Relaxed structures: GaGeSe

Sheets with different numbers of (0001) layers were taken from layered GaGeSe, stacked as in the bulk. Indices refer to the conventional cell of the ordered crystal (R-3m). Each sheet stands free in vacuum, and its atoms and in-plane lattice relaxed.

GaGeSe (R-3m), relaxed in LDA (CP2K):
{"group": "R-3m", "cell": {"a": 3.832, "c": 32.925}, "sites": [["Ga", "6c", 0, 0, 0.2525], ["Ge", "6c", 0, 0, 0.1796], ["Se", "6c", 0, 0, 0.3805]]}

A sheet of GaGeSe (R-3m), 1 layer, relaxed in HSE06+D3 (VASP):
6
Lattice="3.8733 0 0 -1.9366 3.3543 0 0 0 21.0655" pbc="T T F"
Se 0 2.236 6.567
Ga 1.937 1.118 7.664
Ge 1.937 1.118 10.098
Ge 0 0 10.967
Ga 0 0 13.402
Se 0 2.236 14.498

A sheet of GaGeSe (R-3m), 1 layer, relaxed in rVV10 (our DFT code):
6
Lattice="3.9543 0 0 -1.9771 3.4245 0 0 0 21.0655" pbc="T T F"
Se 0 2.283 6.492
Ga 1.977 1.141 7.615
Ge 1.977 1.141 10.093
Ge 0 0 10.972
Ga 0 0 13.451
Se 0 2.283 14.573

A sheet of GaGeSe (R-3m), 1 layer, relaxed in r2SCAN+D3(BJ) (our DFT code):
6
Lattice="3.8624 0 0 -1.9312 3.345 0 0 0 21.0655" pbc="T T F"
Se 0 2.23 6.579
Ga 1.931 1.115 7.678
Ge 1.931 1.115 10.099
Ge 0 0 10.967
Ga 0 0 13.388
Se 0 2.23 14.486

A sheet of GaGeSe (R-3m), 1 layer, relaxed in LDA (CP2K):
6
Lattice="3.8249 0 0 -1.9125 3.3125 0 0 0 21.0655" pbc="T T F"
Se 0 2.208 6.596
Ga 1.912 1.104 7.706
Ge 1.912 1.104 10.106
Ge 0 0 10.959
Ga 0 0 13.359
Se 0 2.208 14.469

A sheet of GaGeSe (R-3m), 2 layers, relaxed in HSE06+D3 (VASP):
12
Lattice="3.8749 0 0 -1.9375 3.3558 0 0 0 32.2727" pbc="T T F"
Se 0 2.237 6.483
Ga 1.937 1.119 7.578
Ge 1.937 1.119 10.014
Ge 0 0 10.882
Ga 0 0 13.316
Se 0 2.237 14.408
Se 0 0 17.865
Ga 0 2.237 18.956
Ge 0 2.237 21.39
Ge 1.937 1.119 22.259
Ga 1.937 1.119 24.694
Se 0 0 25.789

A sheet of GaGeSe (R-3m), 2 layers, relaxed in rVV10 (our DFT code):
12
Lattice="3.9595 0 0 -1.9798 3.4291 0 0 0 32.2727" pbc="T T F"
Se 0 2.286 6.505
Ga 1.98 1.143 7.624
Ge 1.98 1.143 10.102
Ge 0 0 10.978
Ga 0 0 13.455
Se 0 2.286 14.574
Se 0 0 17.699
Ga 0 2.286 18.818
Ge 0 2.286 21.295
Ge 1.98 1.143 22.171
Ga 1.98 1.143 24.649
Se 0 0 25.768

A sheet of GaGeSe (R-3m), 2 layers, relaxed in r2SCAN+D3(BJ) (our DFT code):
12
Lattice="3.8633 0 0 -1.9316 3.3457 0 0 0 32.2727" pbc="T T F"
Se 0 2.23 6.601
Ga 1.932 1.115 7.699
Ge 1.932 1.115 10.12
Ge 0 0 10.987
Ga 0 0 13.407
Se 0 2.23 14.502
Se 0 0 17.771
Ga 0 2.23 18.866
Ge 0 2.23 21.286
Ge 1.932 1.115 22.153
Ga 1.932 1.115 24.574
Se 0 0 25.672

A sheet of GaGeSe (R-3m), 2 layers, relaxed in LDA (CP2K):
12
Lattice="3.8284 0 0 -1.9142 3.3155 0 0 0 32.2727" pbc="T T F"
Se 0 2.21 6.699
Ga 1.914 1.105 7.807
Ge 1.914 1.105 10.208
Ge 0 0 11.06
Ga 0 0 13.462
Se 0 2.21 14.573
Se 0 0 17.699
Ga 0 2.21 18.81
Ge 0 2.21 21.212
Ge 1.914 1.105 22.065
Ga 1.914 1.105 24.466
Se 0 0 25.574
